Relaxed crystal structures

In16O23 (P1), no spin, relaxed in r2SCAN:
{"group": "P1", "cell": {"a": 8.833, "b": 8.784, "c": 8.849, "alpha": 109.52, "beta": 109.85, "gamma": 109.69}, "sites": [["In", "1a", 0.5, 0.5, 0.5], ["In", "1a", 0.4913, -0.0071, -0.0051], ["In", "1a", -0.0094, 0.4866, -0.0084], ["In", "1a", -0.009, -0.0079, 0.4941], ["In", "1a", 0.239, 0.71, 0.4605], ["In", "1a", 0.4594, 0.2427, 0.7119], ["In", "1a", 0.7094, 0.4579, 0.2452], ["In", "1a", 0.7441, 0.7755, 0.0281], ["In", "1a", 0.0269, 0.7419, 0.7798], ["In", "1a", 0.7572, 0.0033, 0.7309], ["In", "1a", 0.7396, 0.2726, 0.527], ["In", "1a", 0.5246, 0.7387, 0.2678], ["In", "1a", 0.2741, 0.5246, 0.7407], ["In", "1a", 0.2386, 0.2079, 0.9591], ["In", "1a", 0.9583, 0.2414, 0.2076], ["In", "1a", 0.2091, 0.96, 0.2454], ["O", "1a", 0.5373, 0.5291, 0.7667], ["O", "1a", 0.7662, 0.5357, 0.5298], ["O", "1a", 0.7148, 0.9802, 0.9487], ["O", "1a", 0.9499, 0.7181, 0.9883], ["O", "1a", 0.9834, 0.9449, 0.7189], ["O", "1a", 0.7646, 0.7177, 0.2548], ["O", "1a", 0.2549, 0.7642, 0.7208], ["O", "1a", 0.7165, 0.2502, 0.7628], ["O", "1a", 0.955, 0.4992, 0.2283], ["O", "1a", 0.2254, 0.9563, 0.5003], ["O", "1a", 0.4982, 0.2295, 0.9592], ["O", "1a", 0.4559, 0.2239, 0.4508], ["O", "1a", 0.4477, 0.4604, 0.226], ["O", "1a", 0.2266, 0.4549, 0.4573], ["O", "1a", 0.2655, 0.001, 0.0406], ["O", "1a", 0.0296, 0.2565, -0.0041], ["O", "1a", 0.0013, 0.0389, 0.2677], ["O", "1a", 0.2198, 0.265, 0.7296], ["O", "1a", 0.7295, 0.2194, 0.2678], ["O", "1a", 0.2704, 0.7281, 0.2306], ["O", "1a", 0.0285, 0.4826, 0.7589], ["O", "1a", 0.7493, 0.0207, 0.4809], ["O", "1a", 0.4812, 0.7539, 0.0266]]}
